Relaxed crystal structures

Th5C4F (C2/m), relaxed in r2SCAN:
{"group": "C2/m", "cell": {"a": 12.534, "b": 3.783, "c": 9.292, "beta": 119.69}, "sites": [["Th", "2a", 0, 0, 0], ["Th", "4i", 0.2064, 0, 0.8107], ["Th", "4i", 0.395, 0, 0.6104], ["C", "4i", 0.1984, 0, 0.3111], ["C", "4i", 0.3955, 0, 0.0994], ["F", "2c", 0, 0, 0.5]]}

Th5C4F (I4/m), no spin, relaxed in r2SCAN:
{"group": "I4/m", "cell": {"a": 8.477, "c": 5.331}, "sites": [["F", "2a", 0, 0, 0], ["Th", "2b", 0, 0, 0.5], ["Th", "8h", 0.3127, 0.1079, 0], ["C", "8h", 0.2069, 0.4076, 0]]}
